Relaxed structures: I4/mmm Rb2HgO2(001) on P4mm BaTiO3(100)

5 cells of Rb2HgO2(001) on 5 of BaTiO3(100), with [210] along [02-1]; the film is strained by −1.2% and −2.7% in the plane and +1.2% along its normal. The learned potential PET-MAD placed the film on the substrate, for up to three pairs of terminations. DFT then relaxed up to 6 Å on each side of the interface, with the rest of the substrate held and the rest of the film rigid, and the same atoms of each slab alone.

The interface (25 Ba, 15 Hg, 105 O, 30 Rb and 25 Ti atoms), relaxed in r2SCAN+rVV10:
200
Lattice="-7.9523 4.0379 0 -3.9762 -8.0758 0 0 0 53.76" pbc="T T F"
Ba -3.967 -8.055 6.841
O -5.971 -6.108 6.796
Ba -7.943 -4.018 6.841
Ba -3.967 -4.018 6.841
O -9.947 -2.07 6.796
O -5.971 -2.07 6.796
O -1.995 -2.07 6.796
Ba -7.943 0.02 6.841
Ba -3.966 0.02 6.841
O -5.971 1.968 6.796
O -3.985 -6.096 8.707
Ti -5.949 -6.001 8.689
O -9.943 -4.107 8.699
O -5.966 -4.107 8.699
O -7.961 -2.058 8.707
O -3.985 -2.058 8.707
Ti -9.925 -1.964 8.689
Ti -5.949 -1.964 8.689
Ti -1.972 -1.964 8.689
O -9.943 -0.069 8.699
O -5.966 -0.069 8.699
O -1.99 -0.069 8.699
O -7.961 1.98 8.707
O -3.985 1.98 8.707
Ti -5.949 2.074 8.689
Ba -3.973 -8.062 10.747
O -5.966 -6.103 10.736
Ba -7.949 -4.024 10.747
Ba -3.973 -4.024 10.747
O -9.943 -2.065 10.736
O -5.966 -2.065 10.736
O -1.99 -2.065 10.736
Ba -7.949 0.014 10.747
Ba -3.973 0.014 10.747
O -5.966 1.973 10.736
O -3.976 -6.101 12.707
Ti -5.964 -5.989 12.707
O -9.94 -4.123 12.707
O -5.964 -4.123 12.707
O -7.952 -2.064 12.707
O -3.976 -2.063 12.707
Ti -9.94 -1.951 12.707
Ti -5.964 -1.951 12.707
Ti -1.988 -1.951 12.707
O -9.94 -0.085 12.707
O -5.964 -0.085 12.707
O -1.988 -0.085 12.707
O -7.952 1.974 12.707
O -3.976 1.974 12.707
Ti -5.964 2.087 12.707
Ba -3.976 -8.063 14.695
O -5.964 -6.101 14.695
Ba -7.952 -4.025 14.695
Ba -3.976 -4.025 14.695
O -9.94 -2.064 14.695
O -5.964 -2.063 14.695
O -1.988 -2.063 14.695
Ba -7.952 0.013 14.695
Ba -3.976 0.013 14.695
O -5.964 1.974 14.695
O -3.976 -6.101 16.683
Ti -5.964 -5.989 16.683
O -9.94 -4.123 16.683
O -5.964 -4.123 16.683
O -7.952 -2.064 16.683
O -3.976 -2.063 16.683
Ti -9.94 -1.951 16.683
Ti -5.964 -1.951 16.683
Ti -1.988 -1.951 16.683
O -9.94 -0.085 16.683
O -5.964 -0.085 16.683
O -1.988 -0.085 16.683
O -7.952 1.974 16.683
O -3.976 1.974 16.683
Ti -5.964 2.087 16.683
Ba -3.976 -8.063 18.671
O -5.964 -6.101 18.671
Ba -7.952 -4.025 18.671
Ba -3.976 -4.025 18.671
O -9.94 -2.064 18.671
O -5.964 -2.063 18.671
O -1.988 -2.063 18.671
Ba -7.952 0.013 18.671
Ba -3.976 0.013 18.671
O -5.964 1.974 18.671
Ti -6.015 -5.985 20.619
Ti -9.985 -1.941 20.617
Ti -6.021 -1.942 20.616
Ti -2.04 -1.931 20.619
Ti -6.014 2.094 20.638
O -3.934 -6.117 20.662
O -9.921 -4.144 20.672
O -5.951 -4.144 20.657
O -7.918 -2.078 20.656
O -3.94 -2.072 20.66
O -9.921 -0.104 20.658
O -5.951 -0.101 20.663
O -1.97 -0.096 20.656
O -7.912 1.964 20.669
O -3.94 1.958 20.672
O -5.964 -2.083 22.646
O -1.968 -2.068 22.644
O -5.927 -6.123 22.658
Ba -7.986 -4.062 22.744
Ba -3.99 -4.043 22.677
O -9.91 -2.069 22.665
Ba -7.946 0.013 22.721
Ba -4 0.016 22.739
O -5.946 1.955 22.71
Ba -7.947 4.03 22.749
Ti -5.992 -5.988 24.508
Ti -6.03 -1.996 24.492
Ti -2.09 -1.968 24.49
Ti -9.98 -1.901 24.511
O -5.89 -4.178 24.625
O -3.916 -2.142 24.624
O -9.903 -0.104 24.622
Ti -6.053 2.072 24.608
O -3.864 -6.131 24.674
O -9.897 -4.214 24.693
O -7.891 -2.123 24.677
O -5.916 -0.198 24.672
O -1.94 -0.172 24.661
O -7.877 1.906 24.694
O -3.838 1.915 24.691
Rb -4.087 -4.172 27.292
Rb -9.588 -3.421 27.567
Rb -0.876 -1.694 27.582
Rb -6.579 -0.924 27.586
Rb -3.32 1.335 27.575
O -6.076 1.871 27.907
O -4.469 -6.988 28.092
O -6.835 -3.82 28.089
O -3.726 -1.419 28.093
O -9.313 -0.544 28.074
Hg -6.078 1.863 29.889
Hg -4.491 -6.989 30.044
Hg -6.845 -3.814 30.039
Hg -3.719 -1.422 30.045
Hg -9.319 -0.566 30.029
O -6.094 1.849 31.857
O -4.507 -7.027 32.014
O -6.885 -3.805 32.009
O -3.71 -1.392 32.015
O -9.287 -0.579 31.998
Rb -4.107 -4.209 32.425
Rb -9.674 -3.401 32.425
Rb -0.927 -1.786 32.425
Rb -6.493 -0.978 32.425
Rb -3.312 1.444 32.425
Rb -4.506 -7.035 34.772
Rb -6.892 -3.805 34.772
Rb -3.711 -1.382 34.772
Rb -9.277 -0.575 34.772
Rb -6.096 1.848 34.772
O -4.109 -4.211 35.225
O -9.676 -3.403 35.225
O -0.928 -1.788 35.225
O -6.495 -0.98 35.225
O -3.314 1.442 35.225
Hg -4.11 -4.211 37.21
Hg -9.676 -3.403 37.21
Hg -0.929 -1.788 37.21
Hg -6.495 -0.98 37.21
Hg -3.314 1.442 37.21
O -4.109 -4.211 39.194
O -9.675 -3.403 39.194
O -0.928 -1.788 39.194
O -6.494 -0.981 39.194
O -3.313 1.442 39.194
Rb -4.505 -7.035 39.644
Rb -6.891 -3.805 39.644
Rb -3.71 -1.382 39.644
Rb -9.277 -0.575 39.644
Rb -6.096 1.848 39.644
Rb -4.108 -4.209 41.991
Rb -9.675 -3.401 41.991
Rb -0.927 -1.786 41.991
Rb -6.494 -0.978 41.991
Rb -3.313 1.444 41.991
O -4.507 -7.037 42.444
O -6.892 -3.807 42.444
O -3.711 -1.384 42.444
O -9.278 -0.577 42.444
O -6.097 1.846 42.444
Hg -4.505 -7.034 44.413
Hg -6.891 -3.804 44.413
Hg -3.71 -1.381 44.413
Hg -9.276 -0.574 44.413
Hg -6.096 1.849 44.413
O -4.5 -7.033 46.382
O -6.885 -3.802 46.382
O -3.704 -1.38 46.382
O -9.271 -0.572 46.382
O -6.09 1.851 46.382
Rb -4.103 -4.205 46.924
Rb -9.67 -3.398 46.924
Rb -0.922 -1.783 46.924
Rb -6.489 -0.975 46.924
Rb -3.308 1.448 46.924

The strained slab of I4/mmm Rb2HgO2(001) alone (15 Hg, 30 O and 30 Rb atoms), relaxed in r2SCAN+rVV10:
75
Lattice="-7.9523 4.0379 0 -3.9762 -8.0758 0 0 0 33.6" pbc="T T F"
Rb -4.102 -4.204 7.142
Rb -9.669 -3.397 7.141
Rb -0.92 -1.782 7.143
Rb -6.487 -0.975 7.141
Rb -3.307 1.448 7.141
O -4.498 -7.03 7.627
O -6.884 -3.8 7.626
O -3.703 -1.377 7.626
O -9.27 -0.57 7.626
O -6.089 1.853 7.626
Hg -4.505 -7.035 9.594
Hg -6.891 -3.805 9.594
Hg -3.71 -1.382 9.594
Hg -9.276 -0.575 9.594
Hg -6.095 1.848 9.595
O -4.512 -7.04 11.562
O -6.897 -3.81 11.561
O -3.716 -1.387 11.562
O -9.283 -0.579 11.561
O -6.102 1.843 11.562
Rb -4.113 -4.212 12.025
Rb -9.679 -3.405 12.025
Rb -0.932 -1.79 12.025
Rb -6.498 -0.982 12.025
Rb -3.317 1.441 12.025
Rb -4.511 -7.039 14.372
Rb -6.897 -3.808 14.372
Rb -3.716 -1.386 14.372
Rb -9.283 -0.578 14.372
Rb -6.102 1.845 14.372
O -4.114 -4.214 14.825
O -9.681 -3.407 14.825
O -0.933 -1.792 14.825
O -6.5 -0.984 14.825
O -3.319 1.439 14.825
Hg -4.115 -4.214 16.809
Hg -9.681 -3.407 16.809
Hg -0.934 -1.791 16.809
Hg -6.5 -0.984 16.809
Hg -3.32 1.439 16.809
O -4.114 -4.215 18.794
O -9.68 -3.407 18.794
O -0.933 -1.792 18.794
O -6.499 -0.984 18.794
O -3.318 1.438 18.794
Rb -4.51 -7.039 19.244
Rb -6.896 -3.809 19.244
Rb -3.715 -1.386 19.244
Rb -9.282 -0.578 19.244
Rb -6.101 1.845 19.244
Rb -4.114 -4.212 21.591
Rb -9.68 -3.405 21.591
Rb -0.933 -1.789 21.591
Rb -6.499 -0.982 21.591
Rb -3.318 1.441 21.591
O -4.512 -7.041 22.044
O -6.897 -3.811 22.044
O -3.716 -1.388 22.044
O -9.283 -0.58 22.044
O -6.102 1.842 22.044
Hg -4.51 -7.038 24.013
Hg -6.896 -3.808 24.013
Hg -3.715 -1.385 24.013
Hg -9.281 -0.577 24.013
Hg -6.101 1.845 24.013
O -4.505 -7.036 25.982
O -6.891 -3.806 25.982
O -3.71 -1.383 25.982
O -9.276 -0.576 25.982
O -6.095 1.847 25.982
Rb -4.108 -4.209 26.524
Rb -9.675 -3.401 26.524
Rb -0.927 -1.786 26.524
Rb -6.494 -0.979 26.524
Rb -3.313 1.444 26.524

The interface (25 Ba, 15 Hg, 105 O, 30 Rb and 25 Ti atoms), relaxed in r2SCAN+rVV10:
200
Lattice="-7.9523 4.0379 0 -3.9762 -8.0758 0 0 0 53.76" pbc="T T F"
O -3.88 -6.147 6.917
O -9.894 -4.188 6.939
O -5.917 -4.189 6.939
O -7.856 -2.109 6.917
O -3.88 -2.109 6.917
O -9.893 -0.151 6.939
O -5.917 -0.151 6.939
O -1.941 -0.151 6.939
O -7.856 1.929 6.917
O -3.88 1.929 6.917
Ti -6.04 -5.98 7.049
Ti -10.016 -1.942 7.049
Ti -6.04 -1.942 7.049
Ti -2.064 -1.942 7.049
Ti -6.04 2.096 7.049
Ba -7.971 -4.029 8.849
Ba -3.995 -4.029 8.849
Ba -7.971 0.009 8.849
Ba -3.995 0.009 8.849
Ba -0.019 0.009 8.849
O -5.942 -6.109 8.929
O -9.918 -2.072 8.929
O -5.942 -2.072 8.929
O -1.966 -2.072 8.929
O -5.942 1.966 8.929
O -3.928 -6.114 10.916
Ti -6.033 -5.975 10.934
O -9.921 -4.141 10.919
O -5.945 -4.141 10.919
O -7.904 -2.076 10.916
O -3.928 -2.076 10.916
Ti -10.009 -1.937 10.934
Ti -6.033 -1.937 10.934
Ti -2.057 -1.937 10.934
O -9.921 -0.103 10.919
O -5.945 -0.103 10.919
O -1.969 -0.103 10.919
O -7.904 1.962 10.916
O -3.928 1.962 10.916
Ti -6.033 2.101 10.934
Ba -3.976 -8.063 12.902
O -5.964 -6.101 12.902
Ba -7.952 -4.025 12.902
Ba -3.976 -4.025 12.902
O -9.94 -2.064 12.902
O -5.964 -2.063 12.902
O -1.988 -2.063 12.902
Ba -7.952 0.013 12.902
Ba -3.976 0.013 12.902
O -5.964 1.974 12.902
O -3.976 -6.101 14.89
Ti -5.964 -5.989 14.89
O -9.94 -4.123 14.89
O -5.964 -4.123 14.89
O -7.952 -2.064 14.89
O -3.976 -2.063 14.89
Ti -9.94 -1.951 14.89
Ti -5.964 -1.951 14.89
Ti -1.988 -1.951 14.89
O -9.94 -0.085 14.89
O -5.964 -0.085 14.89
O -1.988 -0.085 14.89
O -7.952 1.974 14.89
O -3.976 1.974 14.89
Ti -5.964 2.087 14.89
Ba -3.976 -8.063 16.878
O -5.964 -6.101 16.878
Ba -7.952 -4.025 16.878
Ba -3.976 -4.025 16.878
O -9.94 -2.064 16.878
O -5.964 -2.063 16.878
O -1.988 -2.063 16.878
Ba -7.952 0.013 16.878
Ba -3.976 0.013 16.878
O -5.964 1.974 16.878
O -3.976 -6.101 18.866
Ti -5.964 -5.989 18.866
O -9.94 -4.123 18.866
O -5.964 -4.123 18.866
O -7.952 -2.064 18.866
O -3.976 -2.063 18.866
Ti -9.94 -1.951 18.866
Ti -5.964 -1.951 18.866
Ti -1.988 -1.951 18.866
O -9.94 -0.085 18.866
O -5.964 -0.085 18.866
O -1.988 -0.085 18.866
O -7.952 1.974 18.866
O -3.976 1.974 18.866
Ti -5.964 2.087 18.866
O -5.96 -6.104 20.845
Ba -11.922 -4.031 20.826
Ba -7.96 -4.035 20.825
Ba -3.975 -4.029 20.826
O -9.939 -2.066 20.845
O -5.963 -2.065 20.845
O -1.986 -2.064 20.844
Ba -7.954 0.017 20.824
Ba -3.984 0.014 20.823
O -5.963 1.974 20.824
O -3.969 -6.096 22.875
Ti -5.997 -6.018 22.871
O -9.937 -4.098 22.866
O -5.964 -4.111 22.867
O -7.944 -2.06 22.862
O -3.968 -2.051 22.862
Ti -9.945 -1.993 22.88
Ti -1.97 -1.955 22.874
Ti -5.987 -1.946 22.864
O -9.935 -0.077 22.873
O -5.969 -0.066 22.857
O -1.984 -0.062 22.869
O -7.952 1.984 22.853
O -3.969 1.978 22.853
Ti -5.98 2.079 22.913
Ba -7.878 -4.032 24.747
Ba -3.983 -4.01 24.651
Ba -3.989 -0.059 24.731
Ba -8.019 0.001 24.748
Ba -3.991 -7.981 24.772
O -5.993 -6.108 24.783
O -9.924 -2.097 24.786
O -1.959 -2.062 24.779
O -5.961 -2.039 24.779
O -5.964 1.965 24.761
Rb -7.071 -6.48 27.612
Rb -9.587 -3.272 27.629
Rb -6.248 -1.007 27.593
Rb -8.776 2.228 27.593
O -4.352 -7.051 28.018
Rb -3.931 -4.179 28.002
O -6.777 -3.744 28.03
O -3.537 -1.282 28.049
O -9.049 -0.518 28.038
O -5.93 1.901 28.129
Hg -4.351 -7.072 29.993
Hg -6.792 -3.752 30.003
Hg -3.54 -1.273 30.018
Hg -9.033 -0.525 30.01
Hg -5.932 1.888 30.082
O -4.343 -7.014 31.957
O -6.736 -3.767 31.968
O -3.544 -1.335 31.984
O -9.1 -0.538 31.975
O -5.931 1.883 32.057
Rb -3.942 -4.172 32.445
Rb -9.509 -3.364 32.445
Rb -6.328 -0.942 32.445
Rb -3.147 1.481 32.445
Rb -8.714 2.289 32.445
Rb -4.341 -6.998 34.792
Rb -6.727 -3.768 34.792
Rb -3.546 -1.345 34.792
Rb -9.112 -0.538 34.792
Rb -5.931 1.885 34.792
O -3.944 -4.174 35.245
O -9.511 -3.366 35.245
O -6.33 -0.944 35.245
O -3.149 1.479 35.245
O -8.715 2.287 35.245
Hg -3.945 -4.174 37.23
Hg -9.511 -3.366 37.23
Hg -6.33 -0.943 37.23
Hg -3.149 1.479 37.23
Hg -8.716 2.287 37.23
O -3.943 -4.174 39.214
O -9.51 -3.367 39.214
O -6.329 -0.944 39.214
O -3.148 1.479 39.214
O -8.715 2.286 39.214
Rb -4.34 -6.998 39.664
Rb -6.726 -3.768 39.664
Rb -3.545 -1.345 39.664
Rb -9.111 -0.538 39.664
Rb -5.931 1.885 39.664
Rb -3.943 -4.172 42.011
Rb -9.51 -3.364 42.011
Rb -6.329 -0.941 42.011
Rb -3.148 1.481 42.011
Rb -8.715 2.289 42.011
O -4.341 -7 42.465
O -6.727 -3.77 42.465
O -3.546 -1.347 42.465
O -9.113 -0.54 42.465
O -5.932 1.883 42.465
Hg -4.34 -6.997 44.433
Hg -6.726 -3.767 44.433
Hg -3.545 -1.345 44.433
Hg -9.111 -0.537 44.433
Hg -5.93 1.886 44.433
O -4.335 -6.996 46.402
O -6.72 -3.766 46.402
O -3.539 -1.343 46.402
O -9.106 -0.535 46.402
O -5.925 1.888 46.402
Rb -3.938 -4.169 46.944
Rb -9.505 -3.361 46.944
Rb -6.324 -0.938 46.944
Rb -3.143 1.485 46.944
Rb -8.709 2.292 46.944
